Relaxed crystal structures

Ba(OH)2 (Cm), relaxed in r2SCAN+rVV10:
{"group": "Im", "cell": {"a": 4.232, "b": 5.224, "c": 6.133, "beta": 82.68}, "sites": [["Ba", "2a", 0, 0, 0], ["O", "2a", 0.4852, 0, 0.2932], ["O", "2a", 0.537, 0, 0.7421], ["H", "2a", 0.283, 0, 0.3859], ["H", "2a", 0.6025, 0, 0.5847]]}

Ba(OH)2 (C2), relaxed in r2SCAN+rVV10:
{"group": "I2", "cell": {"a": 4.538, "b": 4.182, "c": 7.432, "beta": 71.31}, "sites": [["Ba", "2a", 0, 0, 0], ["O", "4c", 0.0585, 0.4796, 0.2267], ["H", "4c", 0.2054, 0.6441, 0.2381]]}

Ra(OH)2 (C2), relaxed in r2SCAN+rVV10:
{"group": "I2", "cell": {"a": 4.568, "b": 4.323, "c": 7.623, "beta": 72.62}, "sites": [["Ra", "2a", 0, 0, 0], ["O", "4c", 0.0645, 0.4772, 0.229], ["H", "4c", 0.2047, 0.6436, 0.2383]]}

K2SrO2 (P-3m1), relaxed in r2SCAN+rVV10:
{"group": "P-3m1", "cell": {"a": 3.867, "c": 7.513}, "sites": [["Sr", "1a", 0, 0, 0], ["O", "2d", "1/3", "2/3", 0.1875], ["K", "2d", "1/3", "2/3", 0.653]]}

Rb2RaO2 (P-3m1), relaxed in r2SCAN+rVV10:
{"group": "P-3m1", "cell": {"a": 4.146, "c": 8.354}, "sites": [["Ra", "1a", 0, 0, 0], ["O", "2d", "1/3", "2/3", 0.1898], ["Rb", "2d", "1/3", "2/3", 0.6567]]}

K2BaO2 (R-3m), relaxed in r2SCAN+rVV10:
{"group": "R-3m", "cell": {"a": 3.993, "c": 24.167}, "sites": [["Ba", "3a", 0, 0, 0], ["O", "6c", 0, 0, 0.3972], ["K", "6c", 0, 0, 0.221]]}

K2BaO2 (P-4m2), relaxed in r2SCAN+rVV10:
{"group": "P-4m2", "cell": {"a": 4.209, "c": 6.45}, "sites": [["Ba", "1a", 0, 0, 0], ["K", "1c", 0.5, 0.5, 0.5], ["K", "1d", 0, 0, 0.5], ["O", "2g", 0, 0.5, 0.2488]]}
